Relaxed structures from a DFT study of an adlayer of atomic Si on Si-terminated TiSi(210) (axes b < c < a)

They can include metastable forms and reference structures, such as a clean host or a free molecule. Learned potentials proposed many of the starting structures, and made any amorphous part.

A slab (Si46Ti32), relaxed in rev-vdW-DF2 with the first 36 atoms held:
78
Lattice="10.9641 0 0 -4.5495 8.8918 0 0 0 25" pbc="T T F"
Si -0.157 1.901 6
Si 4.657 3.206 6
Si -2.432 6.347 6
Si 2.382 7.652 6
Ti 2.087 3.151 6.142
Ti 6.984 4.295 6.142
Ti -0.188 7.597 6.142
Ti 4.709 8.741 6.142
Ti 1.447 0.019 6.636
Ti 6.344 1.162 6.636
Ti -0.828 4.465 6.636
Ti 4.069 5.608 6.636
Si 3.774 1.107 6.778
Si 8.588 2.413 6.778
Si 1.499 5.553 6.778
Si 6.313 6.859 6.778
Si 8.401 0.67 8.426
Si 2.251 1.975 8.426
Si 6.126 5.116 8.426
Si -0.024 6.421 8.426
Ti -0.319 1.92 8.568
Ti 4.578 3.064 8.568
Ti -2.594 6.366 8.568
Ti 2.303 7.51 8.568
Ti 7.73 3.234 9.062
Ti 1.663 4.377 9.062
Ti 5.455 7.68 9.062
Ti -0.612 8.823 9.062
Si 6.182 1.181 9.204
Si -0.907 4.322 9.204
Si 3.907 5.627 9.204
Si -3.182 8.768 9.204
Si -0.155 0.744 10.852
Si 3.72 3.885 10.852
Si -2.43 5.19 10.852
Si 1.445 8.331 10.852
Ti 8.238 0.684 11.015
Ti 2.174 1.822 11.016
Ti 5.965 5.128 10.997
Ti -0.108 6.277 11.036
Ti 5.319 2.008 11.497
Ti -0.723 3.152 11.492
Ti 3.054 6.447 11.463
Ti -3.007 7.593 11.476
Si 7.637 3.117 11.616
Si 5.378 7.535 11.632
Si 1.517 4.375 11.656
Si -0.766 8.82 11.708
Si 3.88 8.39 13.347
Ti -0.247 0.607 13.358
Si 1.371 2.671 13.362
Ti 3.6 3.871 13.38
Si 6.159 3.956 13.356
Ti -2.523 5.075 13.383
Ti 1.334 8.306 13.383
Si -0.903 7.095 13.463
Ti 7.858 1.937 13.823
Ti 5.532 6.356 13.945
Si -0.896 3.139 14.05
Ti 0.724 5.188 14.03
Si 2.961 6.293 13.992
Ti 2.92 0.767 14.109
Si 5.312 1.831 14.107
Si -3.163 7.593 14.051
Si 5.107 8.474 15.652
Si 7.3 0.064 15.759
Si 0.54 1.223 15.821
Si 8.456 3.724 15.851
Si 3.656 4.865 15.87
Si 7.492 5.963 15.865
Si 0.905 7.401 15.854
Si 4.054 2.415 16.06
Si 6.599 2.25 16.291
Si -0.083 3.564 16.304
Si -2.633 8.264 16.396
Si 1.475 5.301 16.836
Si 5.359 6.362 16.791
Si 4.003 0.092 16.861

A slab (Si47Ti32), relaxed in rev-vdW-DF2 with the first 36 atoms held:
79
Lattice="10.9641 0 0 -4.5495 8.8918 0 0 0 25" pbc="T T F"
Si -0.157 1.901 6
Si 4.657 3.206 6
Si -2.432 6.347 6
Si 2.382 7.652 6
Ti 2.087 3.151 6.142
Ti 6.984 4.295 6.142
Ti -0.188 7.597 6.142
Ti 4.709 8.741 6.142
Ti 1.447 0.019 6.636
Ti 6.344 1.162 6.636
Ti -0.828 4.465 6.636
Ti 4.069 5.608 6.636
Si 3.774 1.107 6.778
Si 8.588 2.413 6.778
Si 1.499 5.553 6.778
Si 6.313 6.859 6.778
Si 8.401 0.67 8.426
Si 2.251 1.975 8.426
Si 6.126 5.116 8.426
Si -0.024 6.421 8.426
Ti -0.319 1.92 8.568
Ti 4.578 3.064 8.568
Ti -2.594 6.366 8.568
Ti 2.303 7.51 8.568
Ti 7.73 3.234 9.062
Ti 1.663 4.377 9.062
Ti 5.455 7.68 9.062
Ti -0.612 8.823 9.062
Si 6.182 1.181 9.204
Si -0.907 4.322 9.204
Si 3.907 5.627 9.204
Si -3.182 8.768 9.204
Si -0.155 0.744 10.852
Si 3.72 3.885 10.852
Si -2.43 5.19 10.852
Si 1.445 8.331 10.852
Ti 8.241 0.67 11.015
Ti 2.155 1.843 11.025
Ti 5.967 5.124 11.002
Ti -0.102 6.277 11.009
Ti 5.324 2.005 11.478
Ti -0.723 3.144 11.472
Ti 3.05 6.456 11.523
Ti -3.021 7.601 11.517
Si 7.668 3.082 11.607
Si -0.776 8.85 11.633
Si 1.519 4.385 11.665
Si 5.369 7.538 11.675
Si 6.175 3.904 13.276
Ti -2.509 5.08 13.316
Si -1.002 7.138 13.278
Ti -0.196 0.65 13.41
Si 1.368 2.729 13.421
Ti 3.622 3.878 13.416
Ti 1.276 8.294 13.366
Si 3.906 8.42 13.404
Ti 7.966 1.952 13.89
Ti 0.63 5.305 13.942
Ti 5.536 6.244 13.949
Ti 2.958 0.797 13.955
Si 5.403 1.772 14.085
Si -0.849 3.254 14.079
Si 2.946 6.318 14.12
Si -3.217 7.552 14.153
Si 7.332 4.512 15.535
Si -0.405 8.015 15.624
Si -1.573 5.935 15.659
Si 0.994 0.704 15.845
Si 4.127 2.51 15.917
Si 4.124 4.84 15.922
Si 5.756 7.94 15.882
Si 1.885 7.615 16.01
Si 8.185 0.471 16.054
Si -0.911 2.068 16.198
Si 6.611 2.297 16.271
Si -0.128 4.297 16.442
Si 1.919 5.325 16.471
Si 5.982 5.849 16.933
Si 3.049 0.746 16.994

A slab (Si47Ti32), relaxed in rev-vdW-DF2 with the first 36 atoms held:
79
Lattice="10.9641 0 0 -4.5495 8.8918 0 0 0 25" pbc="T T F"
Si -0.157 1.901 6
Si 4.657 3.206 6
Si -2.432 6.347 6
Si 2.382 7.652 6
Ti 2.087 3.151 6.142
Ti 6.984 4.295 6.142
Ti -0.188 7.597 6.142
Ti 4.709 8.741 6.142
Ti 1.447 0.019 6.636
Ti 6.344 1.162 6.636
Ti -0.828 4.465 6.636
Ti 4.069 5.608 6.636
Si 3.774 1.107 6.778
Si 8.588 2.413 6.778
Si 1.499 5.553 6.778
Si 6.313 6.859 6.778
Si 8.401 0.67 8.426
Si 2.251 1.975 8.426
Si 6.126 5.116 8.426
Si -0.024 6.421 8.426
Ti -0.319 1.92 8.568
Ti 4.578 3.064 8.568
Ti -2.594 6.366 8.568
Ti 2.303 7.51 8.568
Ti 7.73 3.234 9.062
Ti 1.663 4.377 9.062
Ti 5.455 7.68 9.062
Ti -0.612 8.823 9.062
Si 6.182 1.181 9.204
Si -0.907 4.322 9.204
Si 3.907 5.627 9.204
Si -3.182 8.768 9.204
Si -0.155 0.744 10.852
Si 3.72 3.885 10.852
Si -2.43 5.19 10.852
Si 1.445 8.331 10.852
Ti 8.241 0.669 11.008
Ti 2.165 1.838 11.007
Ti 5.963 5.122 11.001
Ti -0.112 6.284 11.011
Ti 5.316 2.015 11.468
Ti -0.739 3.144 11.498
Ti 3.052 6.452 11.513
Ti -3.002 7.587 11.516
Si 7.636 3.103 11.594
Si 1.507 4.391 11.63
Si 5.383 7.525 11.638
Si -0.767 8.852 11.656
Si 1.355 2.726 13.339
Si 6.179 3.961 13.333
Si -0.947 7.135 13.341
Ti -0.175 0.61 13.356
Ti 3.618 3.883 13.408
Ti -2.494 5.043 13.381
Ti 1.321 8.343 13.433
Si 3.927 8.381 13.351
Ti 7.842 1.891 13.774
Ti 0.603 5.193 13.934
Ti 2.913 0.841 13.973
Si 5.31 1.849 14.049
Ti 5.562 6.391 13.971
Si -0.905 3.075 14.082
Si 2.944 6.274 14.088
Si -3.163 7.632 14.122
Si -0.477 8.239 15.722
Si 7.716 0.178 15.83
Si 0.729 1.361 15.783
Si 8.289 3.508 15.776
Si 7.541 5.759 15.779
Si -1.119 5.987 15.762
Si 5.455 8.489 15.775
Si 4.189 4.985 15.878
Si 4.128 2.631 15.959
Si 1.623 7.358 16.048
Si 6.525 2.112 16.329
Si -0.105 3.727 16.32
Si 1.869 5.068 16.37
Si 2.802 0.955 16.943
Si 5.705 6.45 17.013

A slab (Si48Ti32), relaxed in rev-vdW-DF2 with the first 36 atoms held:
80
Lattice="10.9641 0 0 -4.5495 8.8918 0 0 0 25" pbc="T T F"
Si -0.157 1.901 6
Si 4.657 3.206 6
Si -2.432 6.347 6
Si 2.382 7.652 6
Ti 2.087 3.151 6.142
Ti 6.984 4.295 6.142
Ti -0.188 7.597 6.142
Ti 4.709 8.741 6.142
Ti 1.447 0.019 6.636
Ti 6.344 1.162 6.636
Ti -0.828 4.465 6.636
Ti 4.069 5.608 6.636
Si 3.774 1.107 6.778
Si 8.588 2.413 6.778
Si 1.499 5.553 6.778
Si 6.313 6.859 6.778
Si 8.401 0.67 8.426
Si 2.251 1.975 8.426
Si 6.126 5.116 8.426
Si -0.024 6.421 8.426
Ti -0.319 1.92 8.568
Ti 4.578 3.064 8.568
Ti -2.594 6.366 8.568
Ti 2.303 7.51 8.568
Ti 7.73 3.234 9.062
Ti 1.663 4.377 9.062
Ti 5.455 7.68 9.062
Ti -0.612 8.823 9.062
Si 6.182 1.181 9.204
Si -0.907 4.322 9.204
Si 3.907 5.627 9.204
Si -3.182 8.768 9.204
Si -0.155 0.744 10.852
Si 3.72 3.885 10.852
Si -2.43 5.19 10.852
Si 1.445 8.331 10.852
Ti 8.246 0.664 11.031
Ti 2.178 1.824 10.991
Ti 5.961 5.124 11.006
Ti -0.102 6.289 10.994
Ti 5.316 2.023 11.507
Ti -0.748 3.137 11.489
Ti 3.05 6.446 11.535
Ti -2.991 7.596 11.471
Si 1.502 4.376 11.583
Si 7.652 3.085 11.652
Si 5.392 7.521 11.703
Si -0.756 8.831 11.671
Ti -0.197 0.603 13.348
Si 1.328 2.673 13.264
Si 6.13 3.972 13.296
Ti -2.513 5.066 13.347
Si -0.938 7.108 13.348
Ti 3.506 3.89 13.393
Ti 1.34 8.358 13.404
Si 3.903 8.431 13.401
Ti 0.663 5.222 13.799
Ti 2.828 0.75 13.995
Ti 7.761 2.018 14.04
Si -3.216 7.579 14.044
Si 5.157 1.799 14.075
Si -0.871 3.133 14.069
Si 2.931 6.345 14.149
Ti 5.492 6.348 14.243
Si 5.563 3.817 15.682
Si 0.633 7.084 15.657
Si 5.146 8.748 15.712
Si 0.555 1.395 15.768
Si 3.547 2.564 15.782
Si 2.141 4.501 15.815
Si 7.259 0.28 15.91
Si 8.673 3.948 15.851
Si 7.641 6.082 15.96
Si -1.607 7.749 16.017
Si 0.024 3.632 16.378
Si 3.493 6.258 16.564
Si 7.172 2.519 16.899
Si 2.475 0.889 17.032
Si 5.72 6.898 17.103
Si 1.926 7.719 17.594

A slab (Si48Ti32), relaxed in rev-vdW-DF2 with the first 36 atoms held:
80
Lattice="10.9641 0 0 -4.5495 8.8918 0 0 0 25" pbc="T T F"
Si -0.157 1.901 6
Si 4.657 3.206 6
Si -2.432 6.347 6
Si 2.382 7.652 6
Ti 2.087 3.151 6.142
Ti 6.984 4.295 6.142
Ti -0.188 7.597 6.142
Ti 4.709 8.741 6.142
Ti 1.447 0.019 6.636
Ti 6.344 1.162 6.636
Ti -0.828 4.465 6.636
Ti 4.069 5.608 6.636
Si 3.774 1.107 6.778
Si 8.588 2.413 6.778
Si 1.499 5.553 6.778
Si 6.313 6.859 6.778
Si 8.401 0.67 8.426
Si 2.251 1.975 8.426
Si 6.126 5.116 8.426
Si -0.024 6.421 8.426
Ti -0.319 1.92 8.568
Ti 4.578 3.064 8.568
Ti -2.594 6.366 8.568
Ti 2.303 7.51 8.568
Ti 7.73 3.234 9.062
Ti 1.663 4.377 9.062
Ti 5.455 7.68 9.062
Ti -0.612 8.823 9.062
Si 6.182 1.181 9.204
Si -0.907 4.322 9.204
Si 3.907 5.627 9.204
Si -3.182 8.768 9.204
Si -0.155 0.744 10.852
Si 3.72 3.885 10.852
Si -2.43 5.19 10.852
Si 1.445 8.331 10.852
Ti 8.243 0.672 10.998
Ti 2.17 1.838 11.021
Ti 5.965 5.118 11.027
Ti -0.11 6.292 11.021
Ti -0.738 3.143 11.491
Ti 3.057 6.45 11.519
Ti -3.006 7.587 11.511
Ti 5.304 2.003 11.564
Si 7.646 3.084 11.64
Si 1.504 4.398 11.64
Si 5.395 7.534 11.64
Si -0.774 8.831 11.713
Si 1.359 2.688 13.339
Si 6.156 3.931 13.345
Ti 3.591 3.967 13.327
Ti 1.296 8.307 13.337
Si 3.885 8.38 13.264
Ti -0.194 0.643 13.353
Ti -2.546 5.033 13.359
Si -0.945 7.045 13.381
Ti 7.744 1.848 13.957
Si -0.925 3.147 14.046
Ti 0.711 5.187 13.982
Ti 5.551 6.399 14.024
Si -3.209 7.607 14.122
Ti 2.853 0.743 14.189
Si 5.159 1.811 14.204
Si 2.969 6.338 14.181
Si 9.412 0.33 15.503
Si 4.875 4.276 15.567
Si 0.397 7.251 15.608
Si 2.52 3.777 15.665
Si 6.771 0.042 15.76
Si 7.565 5.858 15.838
Si 0.508 1.41 15.935
Si 8.326 3.562 15.873
Si 3.911 7.194 16.248
Si -1.834 7.558 16.244
Si -0.283 3.638 16.346
Si 3.776 1.907 16.423
Si 6.26 2.335 16.495
Si 1.239 5.362 16.863
Si 5.554 5.806 17.178
Si 2.146 0.548 17.387

A slab (Si48Ti32), relaxed in rev-vdW-DF2 with the first 36 atoms held:
80
Lattice="10.9641 0 0 -4.5495 8.8918 0 0 0 25" pbc="T T F"
Si -0.157 1.901 6
Si 4.657 3.206 6
Si -2.432 6.347 6
Si 2.382 7.652 6
Ti 2.087 3.151 6.142
Ti 6.984 4.295 6.142
Ti -0.188 7.597 6.142
Ti 4.709 8.741 6.142
Ti 1.447 0.019 6.636
Ti 6.344 1.162 6.636
Ti -0.828 4.465 6.636
Ti 4.069 5.608 6.636
Si 3.774 1.107 6.778
Si 8.588 2.413 6.778
Si 1.499 5.553 6.778
Si 6.313 6.859 6.778
Si 8.401 0.67 8.426
Si 2.251 1.975 8.426
Si 6.126 5.116 8.426
Si -0.024 6.421 8.426
Ti -0.319 1.92 8.568
Ti 4.578 3.064 8.568
Ti -2.594 6.366 8.568
Ti 2.303 7.51 8.568
Ti 7.73 3.234 9.062
Ti 1.663 4.377 9.062
Ti 5.455 7.68 9.062
Ti -0.612 8.823 9.062
Si 6.182 1.181 9.204
Si -0.907 4.322 9.204
Si 3.907 5.627 9.204
Si -3.182 8.768 9.204
Si -0.155 0.744 10.852
Si 3.72 3.885 10.852
Si -2.43 5.19 10.852
Si 1.445 8.331 10.852
Ti 8.242 0.665 11.017
Ti 2.176 1.819 11.011
Ti 5.967 5.155 10.968
Ti -0.111 6.293 11.006
Ti 5.327 2.007 11.47
Ti -0.734 3.146 11.505
Ti 3.05 6.451 11.501
Ti -3.007 7.596 11.485
Si 7.674 3.076 11.642
Si 1.511 4.38 11.585
Si 5.369 7.55 11.695
Si -0.768 8.814 11.691
Si 6.093 3.956 13.17
Si 1.319 2.694 13.298
Ti -0.238 0.678 13.376
Ti 3.53 3.86 13.414
Ti -2.588 5.064 13.359
Si -0.96 7.091 13.411
Ti 1.317 8.323 13.421
Si 3.885 8.461 13.411
Ti 0.685 5.217 13.793
Ti 2.797 0.747 14.045
Si 5.151 1.788 13.953
Ti 7.771 2.006 14.044
Si -0.913 3.226 14.098
Ti 5.504 6.326 14.091
Si 2.952 6.355 14.079
Si -3.277 7.608 14.059
Si 5.772 3.957 15.534
Si 9.622 0.24 15.746
Si 0.627 1.564 15.743
Si 2.41 4.225 15.77
Si 8.367 3.808 15.929
Si -0.104 6.35 15.944
Si 6.113 0.898 15.997
Si 3.973 2.328 16.014
Si 7.41 6.043 15.959
Si 1.862 7.473 16.09
Si -1.908 7.772 16.122
Si 0.061 3.969 16.244
Si 3.75 6.078 16.355
Si 8.141 1.671 16.933
Si 2.408 0.939 17.121
Si 5.628 7.22 17.056

A slab (Si48Ti32), relaxed in rev-vdW-DF2 with the first 36 atoms held:
80
Lattice="10.9641 0 0 -4.5495 8.8918 0 0 0 25" pbc="T T F"
Si -0.157 1.901 6
Si 4.657 3.206 6
Si -2.432 6.347 6
Si 2.382 7.652 6
Ti 2.087 3.151 6.142
Ti 6.984 4.295 6.142
Ti -0.188 7.597 6.142
Ti 4.709 8.741 6.142
Ti 1.447 0.019 6.636
Ti 6.344 1.162 6.636
Ti -0.828 4.465 6.636
Ti 4.069 5.608 6.636
Si 3.774 1.107 6.778
Si 8.588 2.413 6.778
Si 1.499 5.553 6.778
Si 6.313 6.859 6.778
Si 8.401 0.67 8.426
Si 2.251 1.975 8.426
Si 6.126 5.116 8.426
Si -0.024 6.421 8.426
Ti -0.319 1.92 8.568
Ti 4.578 3.064 8.568
Ti -2.594 6.366 8.568
Ti 2.303 7.51 8.568
Ti 7.73 3.234 9.062
Ti 1.663 4.377 9.062
Ti 5.455 7.68 9.062
Ti -0.612 8.823 9.062
Si 6.182 1.181 9.204
Si -0.907 4.322 9.204
Si 3.907 5.627 9.204
Si -3.182 8.768 9.204
Si -0.155 0.744 10.852
Si 3.72 3.885 10.852
Si -2.43 5.19 10.852
Si 1.445 8.331 10.852
Ti 8.243 0.663 11.034
Ti 2.171 1.836 11.018
Ti 5.958 5.115 11.021
Ti -0.116 6.297 11.017
Ti 5.31 2.004 11.475
Ti -0.737 3.151 11.466
Ti 3.059 6.464 11.487
Ti -2.989 7.585 11.534
Si 7.642 3.089 11.637
Si 1.509 4.402 11.597
Si 5.396 7.53 11.707
Si -0.769 8.839 11.669
Si 1.334 2.713 13.303
Ti -2.484 5.049 13.304
Ti -0.193 0.679 13.4
Ti 3.561 3.925 13.368
Si 6.168 3.925 13.365
Si -0.96 7.169 13.4
Ti 1.351 8.347 13.389
Si 3.946 8.418 13.417
Ti 0.679 5.29 13.84
Ti 2.865 0.757 14.044
Si 5.204 1.817 14.016
Ti 7.88 1.949 13.968
Si -0.879 3.211 14.03
Si 2.99 6.358 14.077
Si -3.289 7.618 14.146
Ti 5.533 6.289 14.173
Si 2.003 3.83 15.537
Si -1.279 5.356 15.585
Si 7.478 4.355 15.697
Si 9.716 1.174 15.8
Si 1.023 1.684 15.775
Si 6.382 0.739 15.906
Si 4.395 4.234 15.886
Si 1.502 7.2 15.856
Si -1.685 7.66 16.029
Si 4.373 1.904 16.301
Si 7.142 6.646 16.412
Si 3.741 6.422 16.451
Si 7.946 2.284 16.886
Si 0.645 5.256 16.875
Si 5.322 7.952 16.94
Si 2.59 0.724 17.217

A slab (Si50Ti32), relaxed in rev-vdW-DF2 with the first 36 atoms held:
82
Lattice="10.9641 0 0 -4.5495 8.8918 0 0 0 25" pbc="T T F"
Si -0.157 1.901 6
Si 4.657 3.206 6
Si -2.432 6.347 6
Si 2.382 7.652 6
Ti 2.087 3.151 6.142
Ti 6.984 4.295 6.142
Ti -0.188 7.597 6.142
Ti 4.709 8.741 6.142
Ti 1.447 0.019 6.636
Ti 6.344 1.162 6.636
Ti -0.828 4.465 6.636
Ti 4.069 5.608 6.636
Si 3.774 1.107 6.778
Si 8.588 2.413 6.778
Si 1.499 5.553 6.778
Si 6.313 6.859 6.778
Si 8.401 0.67 8.426
Si 2.251 1.975 8.426
Si 6.126 5.116 8.426
Si -0.024 6.421 8.426
Ti -0.319 1.92 8.568
Ti 4.578 3.064 8.568
Ti -2.594 6.366 8.568
Ti 2.303 7.51 8.568
Ti 7.73 3.234 9.062
Ti 1.663 4.377 9.062
Ti 5.455 7.68 9.062
Ti -0.612 8.823 9.062
Si 6.182 1.181 9.204
Si -0.907 4.322 9.204
Si 3.907 5.627 9.204
Si -3.182 8.768 9.204
Si -0.155 0.744 10.852
Si 3.72 3.885 10.852
Si -2.43 5.19 10.852
Si 1.445 8.331 10.852
Ti 8.236 0.669 11.006
Ti 2.168 1.839 11.013
Ti 5.962 5.117 11.017
Ti -0.118 6.29 11.03
Ti -0.727 3.151 11.511
Ti 3.049 6.444 11.51
Ti -3.009 7.604 11.512
Ti 5.328 2.002 11.551
Si 7.668 3.073 11.632
Si 1.511 4.402 11.617
Si 5.38 7.538 11.605
Si -0.771 8.847 11.667
Ti -0.242 0.634 13.298
Si 1.298 2.722 13.308
Si 6.175 3.929 13.322
Ti -2.508 5.086 13.334
Si 3.894 8.364 13.288
Ti 3.6 3.872 13.432
Si -0.992 7.159 13.371
Ti 1.301 8.274 13.502
Ti 7.859 1.887 13.928
Ti 0.637 5.232 13.881
Ti 5.597 6.372 13.862
Ti 2.88 0.833 13.97
Si 3.026 6.276 14.135
Si 5.267 1.825 14.169
Si -0.935 3.149 14.156
Si -3.214 7.662 14.194
Si 9.565 0.228 15.555
Si 0.776 1.437 15.642
Si 7.457 4.105 15.566
Si 5.07 4.423 15.684
Si -1.402 5.592 15.71
Si 0.707 6.928 15.839
Si 2.671 8.402 15.843
Si 3.332 2.702 15.897
Si 2.028 4.699 16.107
Si 4.185 0.097 16.177
Si 7.194 6.488 16.309
Si 4.698 6.741 16.368
Si 6.474 1.663 16.496
Si -0.101 3.628 16.458
Si 8.724 2.285 16.612
Si -2.602 8.553 16.577
Si 2.552 6.547 17.619
Si 4.551 1.828 17.825
